Relaxed point defects in Br2SeS3P2Zn8 (P-4)

Each is one defect in a periodic cell, named by the atoms that it adds and removes. Nearby atoms may have rearranged, and its site needn't be the most stable one. Unless it was free, the lattice is the bulk crystal's, which may come from another functional.

S in place of one Br atom (Br7P8S13Se4Zn32, charge -1), relaxed in r2SCAN:
64
Lattice="11.1398 0 0 0 11.1398 0 0 0 11.1769" pbc="T T T"
Zn 1.539 1.477 1.642
Zn 4.03 4.097 1.633
Zn 1.533 7.043 1.641
Zn 7.105 7.049 1.637
Zn 4.037 9.665 1.638
Zn 9.602 9.664 1.636
Zn 7.096 1.494 1.655
Zn 9.613 4.081 1.651
P 8.362 0.011 2.845
P 8.353 5.566 2.841
P 2.806 0.011 2.852
S 0.018 2.786 2.851
S 5.55 2.781 2.853
P 2.766 5.557 2.851
S 5.578 8.355 2.855
S 11.137 8.354 2.85
Zn 6.828 4.353 4.037
Zn 4.3 6.758 4.048
Zn 1.265 9.954 4.041
Zn 9.873 1.232 4.057
Zn 9.879 6.756 4.056
Zn 6.831 9.961 4.055
Zn 4.094 1.386 4.205
Zn 1.471 4.188 4.204
S 0.021 0.029 5.594
S 5.532 0.02 5.571
S 2.786 2.785 5.576
Br 8.362 2.78 5.599
S 0.04 5.549 5.569
S 5.56 5.538 5.595
Br 2.793 8.343 5.572
Br 8.367 8.342 5.58
Zn 1.385 1.469 6.944
Zn 4.189 4.099 6.945
Zn 6.75 1.26 7.128
Zn 9.964 4.308 7.128
Zn 1.214 6.829 7.127
Zn 6.754 6.831 7.126
Zn 4.345 9.879 7.123
Zn 9.955 9.883 7.12
S 2.776 0.013 8.302
P 0.023 2.76 8.306
P 5.561 2.813 8.307
S 2.794 5.544 8.295
S 8.358 5.567 8.308
P 0.01 8.356 8.327
P 5.566 8.365 8.329
S 8.351 11.126 8.311
Zn 4.093 1.54 9.503
Zn 9.666 1.535 9.51
Zn 1.472 4.038 9.522
Zn 7.039 4.04 9.538
Zn 4.076 7.095 9.504
Zn 9.66 7.107 9.522
Zn 1.485 9.619 9.53
Zn 7.042 9.608 9.555
Se 2.79 2.779 11.161
Se 8.363 2.777 11.168
Br 5.577 5.572 11.167
Br 11.137 5.563 11.168
Se 2.793 8.348 11.171
Se 8.364 8.347 11.173
Br 0.005 11.127 11.17
Br 5.584 11.135 11.17

S in place of one P atom (Br8P7S13Se4Zn32, charge +1), relaxed in r2SCAN:
64
Lattice="11.1398 0 0 0 11.1398 0 0 0 11.1769" pbc="T T T"
Se 8.366 8.354 0
Zn 1.535 1.472 1.632
Zn 7.106 1.47 1.626
Zn 4.032 4.098 1.628
Zn 9.603 4.096 1.635
Zn 7.106 7.048 1.628
Zn 4.033 9.665 1.626
Zn 1.551 7.062 1.66
Zn 9.586 9.648 1.663
S 0.002 2.781 2.825
S 5.57 2.78 2.836
P 8.361 5.574 2.84
S 5.569 8.352 2.833
P 2.778 11.135 2.84
P 8.356 0.011 2.854
P 2.785 5.562 2.852
S 11.138 8.349 2.86
Zn 4.298 1.203 4.039
Zn 9.864 1.239 4.046
Zn 1.271 4.337 4.037
Zn 6.836 4.365 4.027
Zn 6.839 9.919 4.043
Zn 4.294 6.795 4.053
Zn 9.857 6.782 4.072
Zn 1.273 9.925 4.058
S 11.127 0.02 5.6
Br 2.76 2.766 5.615
Br 8.394 2.778 5.62
S 0.014 5.536 5.603
S 5.573 5.56 5.582
Br 2.786 8.346 5.584
Br 8.364 8.342 5.587
S 5.571 11.137 5.583
Zn 1.27 1.247 7.072
Zn 6.761 1.273 7.127
Zn 4.36 4.297 7.123
Zn 9.855 4.321 7.074
Zn 6.779 6.845 7.116
Zn 1.208 6.864 7.115
Zn 4.34 9.866 7.113
Zn 9.911 9.851 7.115
S 2.771 0.016 8.332
S 8.36 0.005 8.306
S 0 2.784 8.332
P 5.566 2.789 8.335
S 2.771 5.563 8.305
S 8.367 5.557 8.332
P 5.565 8.358 8.326
P 11.138 8.362 8.33
Zn 9.665 7.114 9.543
Zn 4.1 1.536 9.552
Zn 9.626 1.471 9.581
Zn 7.04 4.033 9.551
Zn 1.505 4.102 9.587
Zn 4.094 7.106 9.551
Zn 1.47 9.607 9.552
Zn 7.04 9.601 9.554
Br 11.133 0.025 11.129
Br 0.01 5.528 11.133
Se 2.765 2.778 11.158
Se 8.381 2.787 11.16
Br 5.578 5.548 11.163
Se 2.78 8.353 11.175
Br 5.582 11.139 11.161

S in place of one Zn atom (Br8P8S13Se4Zn31, charge +2), loosely relaxed in r2SCAN:
64
Lattice="11.1398 0 0 0 11.1398 0 0 0 11.1769" pbc="T T T"
Br 0.041 5.561 0.007
Br 5.567 5.567 0.008
Se 2.755 8.415 0.009
Se 2.934 2.739 0.082
Zn 9.609 4.144 1.525
Zn 4.085 9.725 1.528
Zn 9.562 9.656 1.543
Zn 7.167 1.525 1.637
Zn 7.098 7.036 1.634
Zn 1.538 7.081 1.634
S 1.595 1.442 1.71
Zn 4.149 4.175 1.724
P 2.806 5.617 2.837
S 5.547 8.42 2.836
S 11.138 8.398 2.816
P 8.369 11.138 2.81
P 2.803 0.197 2.884
S 0.152 2.766 2.856
S 5.644 2.82 2.87
P 8.396 5.561 2.861
Zn 9.815 1.164 4.107
Zn 1.402 4.398 4.129
Zn 6.905 4.38 4.122
Zn 4.298 6.838 4.063
Zn 9.88 6.824 4.059
Zn 1.188 9.949 4.056
Zn 6.861 9.959 4.053
Zn 4.381 1.393 4.163
Br 8.337 8.337 5.55
Br 2.755 8.424 5.5
S 0.003 0.023 5.61
S 5.543 0.011 5.583
Br 2.813 2.787 5.628
Br 8.366 2.759 5.612
S 11.136 5.528 5.561
S 5.555 5.578 5.587
Zn 9.932 4.285 7.145
Zn 1.187 6.765 7.122
Zn 6.772 6.836 7.125
Zn 4.321 9.835 7.09
Zn 9.881 9.822 7.104
Zn 1.214 1.28 7.17
Zn 6.729 1.264 7.164
Zn 4.346 4.354 7.162
S 8.333 5.539 8.299
P 5.541 8.347 8.301
P 11.12 8.297 8.26
S 2.762 11.093 8.308
S 8.304 11.115 8.271
P -0.001 2.777 8.365
P 5.516 2.814 8.382
S 2.777 5.565 8.383
Zn 4.1 1.394 9.499
Zn 9.639 1.469 9.491
Zn 9.621 7.099 9.486
Zn 7.053 9.549 9.496
Zn 1.411 9.554 9.495
Zn 1.453 4.027 9.579
Zn 7.047 4.043 9.56
Zn 4.071 7.157 9.558
Br 10.899 10.904 10.906
Se 8.384 2.775 11.141
Se 8.314 8.289 11.148
Br 5.599 0.002 11.175

S in place of one Zn atom (Br8P8S13Se4Zn31, charge +1, atomic moments summing to 0.7 μB), loosely relaxed in r2SCAN:
64
Lattice="11.1398 0 0 0 11.1398 0 0 0 11.1769" pbc="T T T"
Br 5.581 0 0.002
Br 0.031 5.529 0.008
Se 2.745 8.407 0.001
Zn 9.601 9.672 1.549
Zn 9.612 4.106 1.578
Zn 1.536 7.045 1.622
Zn 7.095 7.045 1.627
Zn 4.024 9.737 1.557
Zn 7.148 1.513 1.651
Zn 4.087 4.126 1.653
S 1.606 1.514 1.866
P 2.794 5.579 2.835
P 8.389 5.574 2.849
S -0.001 8.368 2.809
S 5.525 8.407 2.821
P 8.369 11.126 2.819
S 5.606 2.808 2.856
P 2.776 0.137 2.954
S 0.03 2.783 2.997
Zn 4.286 6.818 4.048
Zn 6.85 9.932 4.029
Zn 9.802 1.165 4.128
Zn 4.365 1.342 4.148
Zn 1.343 4.399 4.131
Zn 6.881 4.377 4.073
Zn 9.872 6.822 4.062
Zn 1.191 9.901 4.06
Br 2.771 8.397 5.52
Br 2.81 2.797 5.624
Br 8.355 2.78 5.593
S 5.57 5.585 5.57
S 11.132 5.571 5.584
Br 8.335 8.34 5.557
S 5.569 11.131 5.578
S 11.13 11.124 5.615
Zn 6.772 1.263 7.117
Zn 4.367 4.344 7.141
Zn 9.926 4.299 7.134
Zn 1.217 6.805 7.117
Zn 6.772 6.839 7.126
Zn 4.332 9.845 7.096
Zn 9.886 9.809 7.123
Zn 1.201 1.277 7.15
P 5.583 2.808 8.316
P 11.13 2.786 8.343
S 2.788 5.574 8.348
S 8.342 5.556 8.307
P 11.136 8.304 8.287
P 5.55 8.355 8.312
S 2.772 11.11 8.291
S 8.32 11.119 8.281
Zn 4.132 1.451 9.443
Zn 9.659 1.475 9.509
Zn 9.646 7.096 9.509
Zn 1.41 9.6 9.507
Zn 7.051 9.57 9.518
Zn 1.491 3.999 9.556
Zn 7.05 4.043 9.557
Zn 4.074 7.15 9.555
Br 10.949 10.958 10.949
Se 2.991 2.804 11.101
Se 8.38 2.771 11.155
Br 5.584 5.588 11.175
Se 8.335 8.31 11.156

Se in place of one Br atom (Br7P8S12Se5Zn32, charge -1), relaxed in r2SCAN:
64
Lattice="11.1398 0 0 0 11.1398 0 0 0 11.1769" pbc="T T T"
Se 2.797 2.782 0.001
Se 8.363 8.358 0.005
Zn 1.429 1.34 1.492
Zn 9.73 9.807 1.486
Zn 7.148 1.487 1.65
Zn 4.03 4.093 1.629
Zn 9.603 4.084 1.638
Zn 1.54 7.066 1.645
Zn 7.123 7.059 1.634
Zn 4.023 9.667 1.634
P 2.79 0.031 2.83
S 0.012 2.77 2.829
S 5.581 2.788 2.84
P 2.786 5.57 2.849
S 5.573 8.35 2.843
S 11.135 8.367 2.836
P 8.371 11.108 2.833
P 8.37 5.581 2.851
Zn 9.867 1.21 4.035
Zn 1.269 4.332 4.035
Zn 6.851 4.358 4.043
Zn 1.278 9.938 4.021
Zn 6.843 9.93 4.043
Zn 4.296 1.227 4.054
Zn 4.29 6.798 4.057
Zn 9.871 6.82 4.058
S 5.575 -0.001 5.593
Br 2.798 2.778 5.592
Br 8.365 2.78 5.573
S 0.007 5.563 5.581
S 5.576 5.569 5.584
Br 2.787 8.341 5.576
Br 8.356 8.348 5.593
S 0.007 11.135 5.587
Zn 1.2 1.277 7.147
Zn 6.812 1.267 7.134
Zn 4.351 4.296 7.124
Zn 9.919 4.297 7.128
Zn 1.205 6.844 7.13
Zn 6.778 6.853 7.129
Zn 4.326 9.872 7.126
Zn 9.931 9.866 7.147
S 8.368 0 8.338
P 5.577 2.784 8.321
P 11.114 2.786 8.346
S 2.787 5.567 8.32
S 8.349 5.574 8.321
P 0.029 8.366 8.345
P 5.564 8.368 8.328
S 2.771 11.129 8.329
Zn 4.074 1.543 9.519
Zn 1.476 4.021 9.545
Zn 4.085 7.116 9.54
Zn 9.657 7.133 9.529
Zn 7.043 4.035 9.552
Zn 7.051 9.606 9.551
Zn 9.802 1.426 9.684
Zn 1.345 9.714 9.687
Se 0.01 0.002 11.168
Br 5.581 0.001 11.171
Se 8.363 2.79 11.166
Br 0.007 5.568 11.175
Br 5.58 5.566 11.169
Se 2.792 8.351 11.172

Se in place of one P atom (Br8P7S12Se5Zn32, charge +1), relaxed in r2SCAN:
64
Lattice="11.1398 0 0 0 11.1398 0 0 0 11.1769" pbc="T T T"
Zn 1.535 1.475 1.645
Zn 7.107 1.471 1.624
Zn 4.029 4.097 1.628
Zn 9.601 4.094 1.648
Zn 7.106 7.046 1.624
Zn 1.547 7.056 1.647
Zn 4.029 9.666 1.623
Zn 9.586 9.653 1.651
S 0 2.78 2.833
S 5.57 2.781 2.833
P 2.787 5.569 2.849
P 8.359 5.578 2.845
S -0.001 8.351 2.84
S 5.568 8.352 2.828
P 2.778 11.133 2.844
P 8.351 0.004 2.851
Zn 4.298 1.206 4.04
Zn 9.862 1.228 4.043
Zn 1.271 4.344 4.031
Zn 6.835 4.363 4.032
Zn 1.272 9.91 4.048
Zn 6.839 9.91 4.044
Zn 4.292 6.802 4.054
Zn 9.858 6.803 4.057
S 11.133 0.003 5.588
Br 2.773 2.768 5.604
Br 8.383 2.78 5.611
S 0.013 5.56 5.585
S 5.573 5.568 5.58
Br 2.787 8.348 5.585
Br 8.361 8.339 5.588
S 5.569 11.132 5.578
Zn 1.328 1.189 7.042
Zn 9.817 4.377 7.04
Zn 6.753 1.267 7.125
Zn 4.371 4.301 7.123
Zn 1.208 6.869 7.113
Zn 6.767 6.854 7.118
Zn 9.913 9.845 7.111
Zn 4.356 9.855 7.112
Se 0.004 2.781 8.341
P 5.566 2.786 8.333
S 2.782 5.575 8.297
S 8.345 5.576 8.337
P 5.565 8.358 8.337
P 11.138 8.361 8.33
S 2.798 11.129 8.342
S 8.352 11.134 8.296
Zn 7.034 4.035 9.548
Zn 4.094 7.102 9.549
Zn 9.659 7.122 9.54
Zn 7.043 9.607 9.549
Zn 9.577 1.415 9.638
Zn 4.1 1.536 9.551
Zn 1.556 4.159 9.643
Zn 1.47 9.599 9.552
Br 11.138 0.008 11.149
Se 2.777 2.77 11.172
Se 8.365 2.799 11.172
Br 0.004 5.546 11.152
Br 5.576 5.549 11.164
Se 2.783 8.349 11.172
Se 8.361 8.357 11.173
Br 5.581 11.135 11.161

Se in place of one Zn atom (Br8P8S12Se5Zn31, charge +2), loosely relaxed in r2SCAN:
64
Lattice="11.1398 0 0 0 11.1398 0 0 0 11.1769" pbc="T T T"
Br 5.597 -0.001 -0.001
Br 0.045 5.563 0.006
Br 5.565 5.567 0.008
Se 2.769 8.399 0.007
Se 2.977 2.793 0.055
Zn 9.604 4.167 1.534
Zn 4.087 9.711 1.533
Se 1.495 1.426 1.597
Zn 7.17 1.507 1.628
Zn 7.082 7.032 1.639
Zn 1.537 7.074 1.625
Zn 9.549 9.62 1.571
Zn 4.178 4.183 1.744
P 2.81 5.619 2.832
S 0.007 8.389 2.81
S 5.549 8.417 2.832
P 8.376 11.134 2.813
P 2.826 0.143 2.891
S 0.08 2.837 2.904
S 5.655 2.81 2.866
P 8.391 5.578 2.863
Zn 1.186 9.951 4.049
Zn 6.863 9.958 4.049
Zn 9.807 1.175 4.121
Zn 4.38 1.385 4.147
Zn 1.388 4.446 4.138
Zn 6.902 4.387 4.114
Zn 4.305 6.833 4.057
Zn 9.887 6.83 4.056
Br 2.756 8.422 5.498
S 0 0.017 5.611
S 5.541 0.003 5.577
Br 2.8 2.79 5.606
Br 8.366 2.762 5.612
S 11.127 5.549 5.581
S 5.559 5.58 5.587
Br 8.343 8.343 5.556
Zn 6.734 1.263 7.143
Zn 1.201 6.797 7.113
Zn 6.784 6.837 7.125
Zn 4.327 9.828 7.094
Zn 9.886 9.823 7.118
Zn 1.211 1.274 7.168
Zn 4.348 4.343 7.151
Zn 9.941 4.287 7.164
S 8.336 5.537 8.314
P 5.551 8.345 8.308
P 11.127 8.3 8.276
S 2.768 11.093 8.314
S 8.302 11.119 8.274
P 0.003 2.767 8.379
P 5.524 2.807 8.376
S 2.779 5.569 8.368
Zn 4.11 1.39 9.499
Zn 9.627 1.471 9.502
Zn 9.625 7.1 9.499
Zn 1.441 9.545 9.499
Zn 7.055 9.555 9.507
Zn 1.462 4.039 9.565
Zn 7.043 4.04 9.57
Zn 4.082 7.143 9.557
Br 10.866 10.852 10.89
Se 8.388 2.779 11.154
Se 8.301 8.279 11.158

Se in place of one Zn atom (Br8P8S12Se5Zn31, charge +1, atomic moments summing to 0.7 μB), loosely relaxed in r2SCAN:
64
Lattice="11.1398 0 0 0 11.1398 0 0 0 11.1769" pbc="T T T"
Br 0.031 5.523 0.013
Br 5.584 5.583 0
Zn 4.045 9.703 1.548
Zn 7.153 1.502 1.648
Zn 9.578 4.126 1.608
Zn 1.531 7.048 1.622
Zn 7.076 7.051 1.628
Zn 9.584 9.664 1.559
Se 1.634 1.59 1.732
Zn 4.113 4.16 1.69
P 2.78 5.585 2.846
S 0.002 8.381 2.809
S 5.528 8.395 2.828
P 8.36 11.119 2.829
P 2.85 0.084 2.917
S 5.617 2.807 2.859
P 8.361 5.601 2.856
S 11.045 2.878 3.053
Zn 1.202 9.941 4.035
Zn 6.845 9.921 4.04
Zn 9.79 1.178 4.128
Zn 4.38 1.323 4.137
Zn 1.319 4.412 4.135
Zn 6.878 4.382 4.083
Zn 4.276 6.82 4.055
Zn 9.878 6.82 4.056
Br 2.762 8.404 5.518
Br 2.803 2.775 5.597
Br 8.346 2.78 5.612
S 5.558 5.585 5.577
S 11.129 5.588 5.604
Br 8.343 8.337 5.563
S 5.573 11.126 5.59
S 11.132 11.132 5.605
Zn 1.201 1.276 7.142
Zn 6.781 1.262 7.12
Zn 4.352 4.319 7.123
Zn 9.934 4.298 7.148
Zn 1.223 6.822 7.122
Zn 6.774 6.836 7.127
Zn 4.332 9.833 7.097
Zn 9.891 9.819 7.121
P 5.579 2.803 8.313
S 2.789 5.563 8.341
S 8.344 5.556 8.316
P 5.552 8.348 8.316
P 11.135 8.31 8.292
S 2.768 11.099 8.29
S 8.327 11.123 8.286
P 0 2.78 8.356
Zn 4.161 1.407 9.424
Zn 9.653 1.485 9.52
Zn 9.65 7.096 9.517
Zn 1.427 9.579 9.511
Zn 7.06 9.566 9.512
Zn 1.491 4.009 9.561
Zn 7.046 4.04 9.555
Zn 4.079 7.129 9.55
Br 10.918 10.916 10.927
Se 3.056 2.812 11.099
Se 8.374 2.782 11.163
Se 8.328 8.303 11.16
Se 2.758 8.385 11.173
Br 5.593 11.123 11.17

P in place of one Br atom (Br7P9S12Se4Zn32, charge -2), relaxed in r2SCAN:
64
Lattice="11.1398 0 0 0 11.1398 0 0 0 11.1769" pbc="T T T"
Se 2.802 2.778 0.004
Br 0.009 5.567 0.002
Se 8.358 8.363 0.002
Zn 1.356 1.23 1.385
Zn 9.798 9.908 1.383
Zn 7.166 1.484 1.647
Zn 4.019 4.081 1.63
Zn 9.607 4.054 1.65
Zn 7.144 7.067 1.632
Zn 1.541 7.086 1.665
Zn 3.988 9.659 1.653
P 2.782 0.057 2.822
S 0.029 2.76 2.831
S 5.587 2.788 2.841
P 2.784 5.568 2.849
P 8.377 5.574 2.846
S 5.57 8.344 2.843
S 11.122 8.37 2.844
P 8.369 11.082 2.818
Zn 4.297 1.223 4.05
Zn 9.871 1.194 4.002
Zn 1.263 4.325 4.025
Zn 6.857 4.359 4.041
Zn 6.839 9.934 4.039
Zn 1.27 9.951 3.996
Zn 4.285 6.795 4.058
Zn 9.875 6.82 4.052
S 0.008 0 5.588
S 5.574 0 5.594
Br 2.802 2.781 5.597
Br 8.367 2.78 5.562
S 0.01 5.561 5.58
S 5.577 5.568 5.584
Br 2.793 8.344 5.576
Br 8.357 8.346 5.598
Zn 6.824 1.264 7.135
Zn 4.353 4.294 7.129
Zn 9.923 4.298 7.13
Zn 1.203 6.843 7.135
Zn 6.773 6.861 7.129
Zn 4.321 9.889 7.144
Zn 1.193 1.275 7.176
Zn 9.946 9.873 7.174
S 8.374 0.013 8.332
P 5.582 2.779 8.318
S 2.791 5.565 8.324
S 8.344 5.579 8.313
P 5.562 8.375 8.329
S 2.764 11.122 8.333
P 11.092 2.784 8.356
P 0.053 8.369 8.357
Zn 4.056 1.547 9.505
Zn 1.48 3.993 9.54
Zn 4.077 7.136 9.547
Zn 9.647 7.159 9.514
Zn 7.07 9.613 9.533
Zn 7.049 4.028 9.552
Zn 9.917 1.356 9.79
Zn 1.232 9.787 9.796
P 0.006 0.001 11.172
Se 8.365 2.793 11.158
Br 5.58 5.569 11.167
Se 2.783 8.35 11.174
Br 5.573 11.136 11.165

P in place of one Br atom (Br7P9S12Se4Zn32, charge -1, atomic moments summing to 0.6 μB), relaxed in r2SCAN:
64
Lattice="11.1398 0 0 0 11.1398 0 0 0 11.1769" pbc="T T T"
Se 2.754 2.72 0.009
Br 5.582 5.569 0.009
Se 8.418 8.415 0.002
Zn 1.355 1.197 1.474
Zn 9.778 9.939 1.471
Zn 7.137 1.501 1.633
Zn 9.609 4.049 1.637
Zn 3.982 4.064 1.63
Zn 1.539 7.089 1.637
Zn 7.172 7.093 1.632
Zn 4.012 9.654 1.637
P 2.801 0.022 2.846
S 0.026 2.75 2.826
S 5.574 2.802 2.834
P 2.766 5.571 2.84
P 8.391 5.578 2.834
S 5.582 8.341 2.835
S 11.132 8.394 2.826
P 8.361 11.138 2.84
Zn 9.867 1.226 4.046
Zn 1.265 4.322 4.039
Zn 6.855 4.374 4.029
Zn 4.291 6.78 4.046
Zn 1.288 9.934 4.038
Zn 6.846 9.918 4.037
Zn 4.3 1.242 4.055
Zn 9.877 6.823 4.055
S 0.009 0.002 5.589
Br 2.79 2.776 5.601
Br 8.356 2.795 5.576
S 0.002 5.551 5.595
S 5.578 5.566 5.582
Br 2.801 8.324 5.576
Br 8.364 8.349 5.59
S 5.579 11.136 5.578
Zn 6.799 1.27 7.127
Zn 4.344 4.297 7.123
Zn 9.902 4.285 7.147
Zn 1.211 6.843 7.138
Zn 6.78 6.857 7.122
Zn 4.333 9.869 7.12
Zn 1.203 1.269 7.162
Zn 9.944 9.868 7.155
S 8.359 0.007 8.307
P 5.57 2.786 8.321
S 2.785 5.557 8.335
S 8.349 5.586 8.326
P 5.572 8.367 8.33
S 2.781 11.119 8.318
P 11.1 2.763 8.372
P 0.054 8.378 8.352
Zn 4.062 1.537 9.513
Zn 7.039 4.039 9.549
Zn 4.086 7.124 9.549
Zn 9.665 7.154 9.514
Zn 7.074 9.611 9.538
Zn 1.475 4.001 9.555
Zn 9.819 1.324 9.749
Zn 1.287 9.803 9.743
P 0.017 0.023 11.113
Se 8.361 2.787 11.148
Br 0.007 5.562 11.175
Se 2.784 8.364 11.16
Br 5.586 11.137 11.161

P in place of one S atom (Br8P9S11Se4Zn32, charge -1), relaxed in r2SCAN:
64
Lattice="11.1398 0 0 0 11.1398 0 0 0 11.1769" pbc="T T T"
Zn 7.126 1.473 1.647
Zn 4.005 4.097 1.647
Zn 1.538 7.039 1.633
Zn 7.103 7.054 1.626
Zn 4.037 9.663 1.625
Zn 9.603 9.672 1.635
Zn 1.508 1.542 1.694
Zn 9.618 4.028 1.699
P 2.796 0 2.815
S 5.566 2.78 2.843
P 11.134 2.783 2.849
P 8.341 5.576 2.818
S 0.002 8.351 2.841
S 5.571 8.355 2.829
P 2.796 5.593 2.872
P 8.342 11.118 2.869
Zn 9.895 1.254 3.995
Zn 1.227 4.325 3.983
Zn 6.845 4.359 4.04
Zn 9.86 6.765 4.043
Zn 1.271 9.951 4.033
Zn 4.284 1.21 4.054
Zn 4.304 6.81 4.06
Zn 6.832 9.904 4.055
Br 2.825 2.753 5.609
Br 8.331 2.79 5.603
S 0.015 5.585 5.59
S 5.575 5.575 5.591
Br 8.362 8.334 5.592
Br 2.789 8.35 5.59
S 5.571 11.129 5.593
S 11.128 11.117 5.59
Zn 1.198 1.272 7.109
Zn 6.791 1.291 7.112
Zn 4.335 4.293 7.114
Zn 9.933 4.3 7.109
Zn 6.792 6.843 7.132
Zn 1.197 6.852 7.13
Zn 4.331 9.868 7.123
Zn 9.921 9.866 7.129
S 2.778 0 8.326
P 0 2.788 8.332
P 5.572 2.796 8.321
S 2.784 5.577 8.318
S 8.361 5.567 8.33
P 5.567 8.361 8.323
P 11.136 8.362 8.337
S 8.344 11.134 8.324
Zn 4.097 1.544 9.528
Zn 4.093 7.107 9.536
Zn 9.662 1.533 9.551
Zn 1.472 4.043 9.558
Zn 7.039 4.038 9.554
Zn 9.667 7.109 9.551
Zn 1.472 9.604 9.555
Zn 7.038 9.604 9.554
Br 0.006 5.586 11.143
Br 0.011 11.107 11.145
Se 2.806 2.777 11.161
Se 8.341 2.784 11.165
Br 5.565 5.571 11.163
Se 2.796 8.347 11.173
Se 8.357 8.358 11.175
Br 5.585 11.128 11.161

P in place of one Se atom (Br8P9S12Se3Zn32, charge -1), loosely relaxed in r2SCAN:
64
Lattice="11.1398 0 0 0 11.1398 0 0 0 11.1769" pbc="T T T"
P 2.79 2.789 0.004
Se 8.362 2.78 0.002
Br 11.115 5.582 0.003
Se 8.361 8.354 -0.001
Br 5.609 11.112 0.007
Zn 1.657 1.554 1.545
Zn 7.1 1.483 1.65
Zn 3.92 4.019 1.55
Zn 9.609 4.09 1.644
Zn 1.537 7.039 1.628
Zn 7.109 7.039 1.623
Zn 4.035 9.672 1.633
Zn 9.598 9.671 1.632
P 2.772 0.005 2.84
S 0.015 2.775 2.833
S 5.561 2.791 2.843
P 2.805 5.572 2.838
S 5.577 8.349 2.843
S 11.138 8.354 2.843
P 8.367 0.011 2.859
P 8.35 5.567 2.853
Zn 4.288 1.222 4.041
Zn 6.833 4.34 4.046
Zn 1.279 4.354 4.022
Zn 1.266 9.934 4.045
Zn 6.845 9.926 4.041
Zn 9.877 1.246 4.057
Zn 4.295 6.786 4.06
Zn 9.86 6.792 4.051
Br 2.791 2.775 5.588
Br 8.358 2.772 5.593
S 0.007 5.57 5.574
S 5.578 5.565 5.594
Br 2.787 8.343 5.575
Br 8.36 8.344 5.584
S 5.568 11.13 5.578
S 11.135 11.138 5.595
Zn 1.204 1.276 7.146
Zn 6.765 1.27 7.128
Zn 4.353 4.295 7.143
Zn 9.925 4.305 7.121
Zn 1.218 6.832 7.129
Zn 6.775 6.849 7.135
Zn 4.324 9.875 7.121
Zn 9.917 9.864 7.132
S 2.789 0.008 8.329
P 0.002 2.811 8.334
P 5.571 2.778 8.342
S 2.772 5.556 8.323
S 8.356 5.575 8.32
P 0.005 8.353 8.325
P 5.561 8.371 8.323
S 8.351 11.138 8.321
Zn 9.672 1.54 9.536
Zn 4.085 7.098 9.521
Zn 9.667 7.109 9.547
Zn 1.474 9.615 9.546
Zn 4.012 1.66 9.626
Zn 1.55 3.922 9.639
Zn 7.04 4.042 9.557
Zn 7.041 9.605 9.552
Br 5.596 5.595 11.158
Se 2.795 8.351 11.17
Br 11.12 11.102 11.162

P in place of one Zn atom (Br8P9S12Se4Zn31, charge +3), loosely relaxed in r2SCAN:
64
Lattice="11.1398 0 0 0 11.1398 0 0 0 11.1769" pbc="T T T"
Br 5.55 5.519 0.012
Br 0.102 11.124 0.014
Se 2.766 2.646 0.166
Zn 9.524 4.249 1.411
Zn 4.105 9.705 1.499
Zn 7.142 1.497 1.623
Zn 1.538 7.099 1.621
Zn 7.104 7.054 1.639
Zn 9.596 9.638 1.615
P 1.594 1.52 1.705
Zn 4.155 4.179 1.743
S 0.231 2.64 2.719
P 2.737 0.096 2.786
S 5.624 2.796 2.848
P 2.796 5.624 2.815
S 0.007 8.366 2.829
S 5.543 8.406 2.825
P 8.359 11.134 2.805
P 8.386 5.572 2.857
Zn 6.841 9.948 4.037
Zn 4.314 1.385 4.1
Zn 6.897 4.366 4.098
Zn 4.31 6.828 4.057
Zn 9.874 6.818 4.064
Zn 1.193 9.909 4.065
Zn 9.755 1.079 4.194
Zn 1.465 4.494 4.226
S 5.495 0.01 5.53
Br 2.747 8.385 5.512
S 0.029 0 5.622
Br 2.787 2.777 5.595
Br 8.379 2.76 5.589
S 5.559 5.564 5.577
S 11.131 5.564 5.609
Br 8.345 8.352 5.554
Zn 6.696 1.27 7.129
Zn 6.775 6.835 7.113
Zn 4.333 9.814 7.072
Zn 9.864 9.848 7.103
Zn 1.238 1.264 7.173
Zn 4.356 4.337 7.154
Zn 9.916 4.273 7.152
Zn 1.202 6.838 7.171
P 0.012 2.762 8.349
S 8.335 5.54 8.306
P 5.551 8.336 8.305
P 11.095 8.368 8.325
S 2.781 11.083 8.301
S 8.304 11.136 8.283
P 5.515 2.8 8.378
S 2.768 5.551 8.373
Zn 4.109 1.397 9.49
Zn 9.599 1.536 9.467
Zn 4.1 7.102 9.55
Zn 9.599 7.106 9.484
Zn 1.484 9.557 9.513
Zn 7.053 9.554 9.5
Zn 7.042 4.037 9.552
Zn 1.396 4.083 9.552
Se 8.365 2.757 11.144
Br 5.59 0.011 11.161
Br 0.034 5.583 11.161
Se 8.353 8.335 11.163
Se 2.796 8.368 11.17
